Relaxed crystal structures

Mo11FeSi24 (C2), relaxed in r2SCAN:
{"group": "C2", "cell": {"a": 9.163, "b": 13.116, "c": 9.131, "beta": 119.88}, "sites": [["Mo", "2a", 0, 0, 0], ["Mo", "2a", 0, 0.4986, 0], ["Mo", "2b", 0, 0.5012, 0.5], ["Mo", "4c", 0.2484, 0.8336, 0.2512], ["Mo", "4c", 0.2486, 0.1665, 0.997], ["Mo", "4c", 0.2491, 0.3327, 0.2519], ["Mo", "4c", 0.2492, 0.6669, 0.4971], ["Fe", "2b", 0, 0.9997, 0.5], ["Si", "4c", 0.0809, 0.3332, 0.4138], ["Si", "4c", 0.0814, 0.6669, 0.67], ["Si", "4c", 0.082, 0.1638, 0.6631], ["Si", "4c", 0.0819, 0.1672, 0.1684], ["Si", "4c", 0.0823, 0.3333, 0.9115], ["Si", "4c", 0.082, 0.6662, 0.1681], ["Si", "4c", 0.0821, 0.8326, 0.9136], ["Si", "4c", 0.0818, 0.8359, 0.4188], ["Si", "4c", 0.1601, 0.0017, 0.3324], ["Si", "4c", 0.1604, 0.9981, 0.8279], ["Si", "4c", 0.1646, 0.4998, 0.3325], ["Si", "4c", 0.1647, 0.5, 0.8321]]}

Mo12CrSi23 (P1), relaxed in r2SCAN:
{"group": "P1", "cell": {"a": 8.001, "b": 9.234, "c": 8.007, "alpha": 106.86, "beta": 70.36, "gamma": 73.34}, "sites": [["Mo", "1a", 0, 0.75, 0], ["Mo", "1a", 0.4282, 0.7498, 0.914], ["Mo", "1a", 0.5843, 0.0059, 0.0803], ["Mo", "1a", 0.5101, 0.7506, 0.489], ["Mo", "1a", 0.92, 0.754, 0.4138], ["Mo", "1a", 0.0837, 0.005, 0.5707], ["Mo", "1a", -0.0009, 0.2611, -0.0019], ["Mo", "1a", 0.4214, 0.2546, 0.9115], ["Mo", "1a", 0.5863, 0.5037, 0.0788], ["Mo", "1a", 0.5015, 0.2547, 0.4969], ["Mo", "1a", 0.9184, 0.254, 0.4128], ["Mo", "1a", 0.0879, 0.5019, 0.5772], ["Cr", "1a", 0.1676, 0.9214, 0.8308], ["Si", "1a", 0.2511, 0.5854, 0.0839], ["Si", "1a", 0.758, 0.6651, 0.9097], ["Si", "1a", 0.3351, 0.5939, 0.6639], ["Si", "1a", 0.586, 0.922, 0.7451], ["Si", "1a", 0.417, 0.8424, 0.2472], ["Si", "1a", 0.6659, 0.9232, 0.3333], ["Si", "1a", 0.7535, 0.5838, 0.5803], ["Si", "1a", 0.2533, 0.6708, 0.4154], ["Si", "1a", 0.8392, 0.5857, 0.1604], ["Si", "1a", 0.089, 0.9233, 0.2362], ["Si", "1a", 0.9195, 0.8407, 0.7496], ["Si", "1a", 0.1672, 0.4217, 0.8321], ["Si", "1a", 0.2503, 0.0862, 0.0771], ["Si", "1a", 0.7594, 0.164, 0.9101], ["Si", "1a", 0.3349, 0.0815, 0.6636], ["Si", "1a", 0.5867, 0.4223, 0.7437], ["Si", "1a", 0.4181, 0.3412, 0.2473], ["Si", "1a", 0.6649, 0.4224, 0.3333], ["Si", "1a", 0.7493, 0.0855, 0.5818], ["Si", "1a", 0.2551, 0.1666, 0.4096], ["Si", "1a", 0.8436, 0.084, 0.1541], ["Si", "1a", 0.0886, 0.4219, 0.2436], ["Si", "1a", 0.9168, 0.3413, 0.7465]]}

Mo11OsSi24 (P1), relaxed in r2SCAN:
{"group": "P1", "cell": {"a": 8.066, "b": 9.13, "c": 7.997, "alpha": 106.87, "beta": 69.45, "gamma": 73.98}, "sites": [["Os", "1a", 0.017, 0.7336, 0.0025], ["Mo", "1a", 0.4191, 0.749, 0.9147], ["Mo", "1a", 0.565, 0.0063, 0.0848], ["Mo", "1a", 0.501, 0.7501, 0.4991], ["Mo", "1a", 0.9172, 0.75, 0.4145], ["Mo", "1a", 0.0801, -0.0006, 0.5869], ["Mo", "1a", 0, 0.2492, 0.0003], ["Mo", "1a", 0.4161, 0.2548, 0.9136], ["Mo", "1a", 0.5858, 0.5028, 0.0838], ["Mo", "1a", 0.499, 0.2491, 0.4962], ["Mo", "1a", 0.917, 0.2489, 0.4168], ["Mo", "1a", 0.0812, 0.5055, 0.589], ["Si", "1a", 0.1656, 0.917, 0.8381], ["Si", "1a", 0.2558, 0.5816, 0.0827], ["Si", "1a", 0.7496, 0.6788, 0.9255], ["Si", "1a", 0.3423, 0.5792, 0.6612], ["Si", "1a", 0.585, 0.9196, 0.7455], ["Si", "1a", 0.4147, 0.8391, 0.2514], ["Si", "1a", 0.6672, 0.9144, 0.3235], ["Si", "1a", 0.7485, 0.5834, 0.5871], ["Si", "1a", 0.2492, 0.6673, 0.419], ["Si", "1a", 0.8398, 0.5795, 0.163], ["Si", "1a", 0.086, 0.9176, 0.2485], ["Si", "1a", 0.9112, 0.8362, 0.7568], ["Si", "1a", 0.1658, 0.4143, 0.8341], ["Si", "1a", 0.2459, 0.0848, 0.0852], ["Si", "1a", 0.748, 0.1651, 0.9157], ["Si", "1a", 0.338, 0.0798, 0.6609], ["Si", "1a", 0.5845, 0.4193, 0.7484], ["Si", "1a", 0.4126, 0.3401, 0.2519], ["Si", "1a", 0.6655, 0.4167, 0.3344], ["Si", "1a", 0.749, 0.0816, 0.5814], ["Si", "1a", 0.2477, 0.1629, 0.417], ["Si", "1a", 0.8317, 0.0802, 0.1602], ["Si", "1a", 0.0854, 0.4197, 0.2487], ["Si", "1a", 0.9127, 0.34, 0.7537]]}

Mo11RhSi24 (P1), relaxed in r2SCANh:
{"group": "P1", "cell": {"a": 8.024, "b": 9.107, "c": 7.999, "alpha": 106.62, "beta": 69.59, "gamma": 73.7}, "sites": [["Rh", "1a", 0.0254, 0.7386, 0.0033], ["Mo", "1a", 0.42, 0.7473, 0.9154], ["Mo", "1a", 0.5725, 0.0008, 0.085], ["Mo", "1a", 0.5, 0.75, 0.5008], ["Mo", "1a", 0.9142, 0.753, 0.4178], ["Mo", "1a", 0.0805, -0.0015, 0.5876], ["Mo", "1a", 0.0001, 0.25, 0.0003], ["Mo", "1a", 0.416, 0.2538, 0.9163], ["Mo", "1a", 0.5872, 0.5015, 0.0822], ["Mo", "1a", 0.497, 0.25, 0.4979], ["Mo", "1a", 0.9167, 0.2461, 0.4159], ["Mo", "1a", 0.0823, 0.502, 0.5794], ["Si", "1a", 0.1654, 0.9189, 0.8401], ["Si", "1a", 0.2556, 0.5812, 0.0854], ["Si", "1a", 0.7521, 0.6743, 0.9207], ["Si", "1a", 0.3379, 0.5805, 0.663], ["Si", "1a", 0.5849, 0.9193, 0.7473], ["Si", "1a", 0.4161, 0.8365, 0.2512], ["Si", "1a", 0.6625, 0.9179, 0.3333], ["Si", "1a", 0.7471, 0.5814, 0.587], ["Si", "1a", 0.2492, 0.6655, 0.4194], ["Si", "1a", 0.8401, 0.5794, 0.165], ["Si", "1a", 0.0848, 0.9161, 0.2516], ["Si", "1a", 0.9143, 0.8305, 0.7533], ["Si", "1a", 0.1643, 0.4159, 0.8325], ["Si", "1a", 0.2477, 0.083, 0.0866], ["Si", "1a", 0.7496, 0.163, 0.9143], ["Si", "1a", 0.3363, 0.081, 0.6637], ["Si", "1a", 0.5834, 0.4183, 0.7487], ["Si", "1a", 0.4145, 0.3394, 0.2512], ["Si", "1a", 0.6647, 0.4172, 0.3357], ["Si", "1a", 0.7486, 0.0813, 0.5824], ["Si", "1a", 0.2489, 0.1609, 0.4163], ["Si", "1a", 0.834, 0.08, 0.1593], ["Si", "1a", 0.0863, 0.4181, 0.2486], ["Si", "1a", 0.9131, 0.3384, 0.7517]]}

Mo11RuSi24 (P1), relaxed in r2SCAN:
{"group": "P1", "cell": {"a": 8.052, "b": 9.138, "c": 7.991, "alpha": 106.76, "beta": 69.64, "gamma": 73.75}, "sites": [["Ru", "1a", 0.0117, 0.7338, 0.0002], ["Mo", "1a", 0.421, 0.7478, 0.9151], ["Mo", "1a", 0.57, 0.0045, 0.0857], ["Mo", "1a", 0.501, 0.7499, 0.5006], ["Mo", "1a", 0.9167, 0.7506, 0.4139], ["Mo", "1a", 0.0806, -0.0011, 0.5861], ["Mo", "1a", 0.0005, 0.2493, 0.0001], ["Mo", "1a", 0.4162, 0.2547, 0.9146], ["Mo", "1a", 0.5858, 0.5025, 0.084], ["Mo", "1a", 0.4981, 0.2495, 0.4974], ["Mo", "1a", 0.9177, 0.2483, 0.4163], ["Mo", "1a", 0.0814, 0.5043, 0.5868], ["Si", "1a", 0.1653, 0.9175, 0.8394], ["Si", "1a", 0.2538, 0.5839, 0.0817], ["Si", "1a", 0.7498, 0.6758, 0.9228], ["Si", "1a", 0.3395, 0.5806, 0.6637], ["Si", "1a", 0.5857, 0.9199, 0.7466], ["Si", "1a", 0.4147, 0.8385, 0.2521], ["Si", "1a", 0.6643, 0.9162, 0.3293], ["Si", "1a", 0.7485, 0.5819, 0.5865], ["Si", "1a", 0.2497, 0.6665, 0.4182], ["Si", "1a", 0.8392, 0.5796, 0.1633], ["Si", "1a", 0.0848, 0.9155, 0.247], ["Si", "1a", 0.9136, 0.8347, 0.7553], ["Si", "1a", 0.1645, 0.4155, 0.8343], ["Si", "1a", 0.2475, 0.0838, 0.0855], ["Si", "1a", 0.749, 0.1647, 0.9153], ["Si", "1a", 0.3368, 0.0804, 0.6628], ["Si", "1a", 0.584, 0.4193, 0.7487], ["Si", "1a", 0.4134, 0.3397, 0.2519], ["Si", "1a", 0.6647, 0.4169, 0.3356], ["Si", "1a", 0.7493, 0.0819, 0.5816], ["Si", "1a", 0.2487, 0.1622, 0.4166], ["Si", "1a", 0.8333, 0.0805, 0.1599], ["Si", "1a", 0.086, 0.4196, 0.248], ["Si", "1a", 0.913, 0.3391, 0.753]]}

VMo12Si23 (P1), relaxed in r2SCAN:
{"group": "P1", "cell": {"a": 8.026, "b": 9.203, "c": 8.02, "alpha": 106.62, "beta": 70.02, "gamma": 73.3}, "sites": [["Mo", "1a", 0, 0.75, 0], ["Mo", "1a", 0.4246, 0.7499, 0.9156], ["Mo", "1a", 0.5824, 0.0032, 0.0826], ["Mo", "1a", 0.5059, 0.7499, 0.4948], ["Mo", "1a", 0.9191, 0.7523, 0.4145], ["Mo", "1a", 0.084, 0.0011, 0.5758], ["Mo", "1a", 0.0002, 0.2552, -0.0002], ["Mo", "1a", 0.4205, 0.2533, 0.9142], ["Mo", "1a", 0.5863, 0.5017, 0.0816], ["Mo", "1a", 0.5003, 0.2526, 0.4993], ["Mo", "1a", 0.9171, 0.2518, 0.417], ["Mo", "1a", 0.0863, 0.4994, 0.5793], ["V", "1a", 0.1646, 0.9204, 0.835], ["Si", "1a", 0.2507, 0.5841, 0.086], ["Si", "1a", 0.7561, 0.6635, 0.9121], ["Si", "1a", 0.3367, 0.5878, 0.6639], ["Si", "1a", 0.5836, 0.9212, 0.7478], ["Si", "1a", 0.4159, 0.8396, 0.2493], ["Si", "1a", 0.664, 0.9211, 0.3361], ["Si", "1a", 0.7522, 0.5817, 0.583], ["Si", "1a", 0.2517, 0.6681, 0.418], ["Si", "1a", 0.8386, 0.5836, 0.1625], ["Si", "1a", 0.0877, 0.9221, 0.2396], ["Si", "1a", 0.9154, 0.8373, 0.7505], ["Si", "1a", 0.1667, 0.4195, 0.834], ["Si", "1a", 0.2497, 0.0857, 0.083], ["Si", "1a", 0.7583, 0.1607, 0.9124], ["Si", "1a", 0.3362, 0.081, 0.6637], ["Si", "1a", 0.5861, 0.4196, 0.7472], ["Si", "1a", 0.4172, 0.3391, 0.2495], ["Si", "1a", 0.6639, 0.4206, 0.3363], ["Si", "1a", 0.7493, 0.0836, 0.5841], ["Si", "1a", 0.2536, 0.165, 0.4128], ["Si", "1a", 0.8357, 0.085, 0.1636], ["Si", "1a", 0.0881, 0.4196, 0.2459], ["Si", "1a", 0.916, 0.3387, 0.7495]]}

Mo11CoSi24 (P1), relaxed in r2SCAN:
{"group": "P1", "cell": {"a": 8.012, "b": 9.124, "c": 7.986, "alpha": 106.72, "beta": 69.89, "gamma": 73.71}, "sites": [["Co", "1a", 0.032, 0.7237, -0.0141], ["Mo", "1a", 0.4192, 0.7475, 0.9166], ["Mo", "1a", 0.5764, -0.0004, 0.0862], ["Mo", "1a", 0.5005, 0.75, 0.5019], ["Mo", "1a", 0.9155, 0.7531, 0.4161], ["Mo", "1a", 0.0804, -0.0016, 0.5864], ["Mo", "1a", 0.0005, 0.2497, -0.0001], ["Mo", "1a", 0.4162, 0.253, 0.9176], ["Mo", "1a", 0.5864, 0.5017, 0.0826], ["Mo", "1a", 0.4969, 0.2506, 0.4995], ["Mo", "1a", 0.9182, 0.2461, 0.4148], ["Mo", "1a", 0.0822, 0.5033, 0.5833], ["Si", "1a", 0.1632, 0.9163, 0.8427], ["Si", "1a", 0.2508, 0.5839, 0.0819], ["Si", "1a", 0.7573, 0.6743, 0.9234], ["Si", "1a", 0.3374, 0.5811, 0.665], ["Si", "1a", 0.5855, 0.9196, 0.7484], ["Si", "1a", 0.4136, 0.8368, 0.2528], ["Si", "1a", 0.6615, 0.9181, 0.3358], ["Si", "1a", 0.7478, 0.5809, 0.5875], ["Si", "1a", 0.2514, 0.6648, 0.4163], ["Si", "1a", 0.8448, 0.5811, 0.1596], ["Si", "1a", 0.0827, 0.9115, 0.2446], ["Si", "1a", 0.9166, 0.8306, 0.7563], ["Si", "1a", 0.1637, 0.419, 0.8349], ["Si", "1a", 0.2491, 0.083, 0.0859], ["Si", "1a", 0.7497, 0.1636, 0.9151], ["Si", "1a", 0.3356, 0.0808, 0.665], ["Si", "1a", 0.5853, 0.4181, 0.7484], ["Si", "1a", 0.415, 0.3395, 0.2522], ["Si", "1a", 0.6656, 0.4173, 0.3354], ["Si", "1a", 0.7486, 0.0816, 0.5837], ["Si", "1a", 0.2496, 0.1605, 0.4169], ["Si", "1a", 0.8381, 0.076, 0.1555], ["Si", "1a", 0.086, 0.4188, 0.2489], ["Si", "1a", 0.9142, 0.3378, 0.7517]]}

Mo11CoSi24 (P1), relaxed in r2SCANh:
{"group": "P1", "cell": {"a": 7.994, "b": 9.104, "c": 7.968, "alpha": 106.71, "beta": 69.85, "gamma": 73.65}, "sites": [["Co", "1a", 0.0276, 0.7241, -0.0088], ["Mo", "1a", 0.4175, 0.747, 0.9162], ["Mo", "1a", 0.5763, -0.0007, 0.0857], ["Mo", "1a", 0.5016, 0.7499, 0.501], ["Mo", "1a", 0.916, 0.7532, 0.4164], ["Mo", "1a", 0.0805, -0.0016, 0.5867], ["Mo", "1a", 0.0005, 0.25, -0.0002], ["Mo", "1a", 0.416, 0.2525, 0.9177], ["Mo", "1a", 0.5856, 0.5014, 0.0825], ["Mo", "1a", 0.4977, 0.2504, 0.499], ["Mo", "1a", 0.9182, 0.2461, 0.415], ["Mo", "1a", 0.0824, 0.504, 0.5839], ["Si", "1a", 0.1617, 0.918, 0.8445], ["Si", "1a", 0.2507, 0.5833, 0.0821], ["Si", "1a", 0.7561, 0.6739, 0.9239], ["Si", "1a", 0.3385, 0.5805, 0.6632], ["Si", "1a", 0.585, 0.9195, 0.7484], ["Si", "1a", 0.4142, 0.8364, 0.2525], ["Si", "1a", 0.6618, 0.9183, 0.3361], ["Si", "1a", 0.748, 0.5807, 0.5874], ["Si", "1a", 0.2521, 0.6649, 0.4162], ["Si", "1a", 0.8438, 0.5813, 0.1602], ["Si", "1a", 0.083, 0.9123, 0.2469], ["Si", "1a", 0.916, 0.8309, 0.7558], ["Si", "1a", 0.1628, 0.4192, 0.8358], ["Si", "1a", 0.249, 0.0831, 0.086], ["Si", "1a", 0.7495, 0.164, 0.9151], ["Si", "1a", 0.3358, 0.0809, 0.665], ["Si", "1a", 0.585, 0.4179, 0.7486], ["Si", "1a", 0.4149, 0.3394, 0.2522], ["Si", "1a", 0.6657, 0.417, 0.3351], ["Si", "1a", 0.7486, 0.0816, 0.5839], ["Si", "1a", 0.2497, 0.1608, 0.4173], ["Si", "1a", 0.8376, 0.077, 0.1553], ["Si", "1a", 0.0855, 0.4189, 0.2497], ["Si", "1a", 0.9139, 0.338, 0.7519]]}

Mo11NiSi24 (P1), relaxed in r2SCAN:
{"group": "P1", "cell": {"a": 7.995, "b": 9.127, "c": 8.015, "alpha": 106.77, "beta": 70.19, "gamma": 73.66}, "sites": [["Ni", "1a", 0.0554, 0.7202, -0.0564], ["Mo", "1a", 0.419, 0.7473, 0.9172], ["Mo", "1a", 0.5789, -0.0021, 0.0864], ["Mo", "1a", 0.5, 0.7504, 0.5034], ["Mo", "1a", 0.9139, 0.7555, 0.4209], ["Mo", "1a", 0.0804, -0.0008, 0.5856], ["Mo", "1a", 0.0003, 0.2497, -0.0004], ["Mo", "1a", 0.4154, 0.2539, 0.9189], ["Mo", "1a", 0.5865, 0.5019, 0.0819], ["Mo", "1a", 0.4975, 0.2508, 0.4994], ["Mo", "1a", 0.9182, 0.2461, 0.4142], ["Mo", "1a", 0.0834, 0.5007, 0.5803], ["Si", "1a", 0.1659, 0.9157, 0.8381], ["Si", "1a", 0.247, 0.5869, 0.0828], ["Si", "1a", 0.7572, 0.6727, 0.9206], ["Si", "1a", 0.3457, 0.5773, 0.6544], ["Si", "1a", 0.5839, 0.9214, 0.75], ["Si", "1a", 0.4122, 0.837, 0.2533], ["Si", "1a", 0.6595, 0.9195, 0.3401], ["Si", "1a", 0.748, 0.5796, 0.5868], ["Si", "1a", 0.2521, 0.6646, 0.4144], ["Si", "1a", 0.8473, 0.5815, 0.1586], ["Si", "1a", 0.0788, 0.9091, 0.2429], ["Si", "1a", 0.9165, 0.8308, 0.7539], ["Si", "1a", 0.1638, 0.4186, 0.8324], ["Si", "1a", 0.2487, 0.0825, 0.0863], ["Si", "1a", 0.7502, 0.1628, 0.9145], ["Si", "1a", 0.3356, 0.0819, 0.6644], ["Si", "1a", 0.5855, 0.4176, 0.7486], ["Si", "1a", 0.4159, 0.3392, 0.2514], ["Si", "1a", 0.6683, 0.4165, 0.3324], ["Si", "1a", 0.7482, 0.0818, 0.5845], ["Si", "1a", 0.2499, 0.1606, 0.4161], ["Si", "1a", 0.8407, 0.075, 0.1537], ["Si", "1a", 0.0858, 0.4191, 0.2491], ["Si", "1a", 0.915, 0.3365, 0.7503]]}
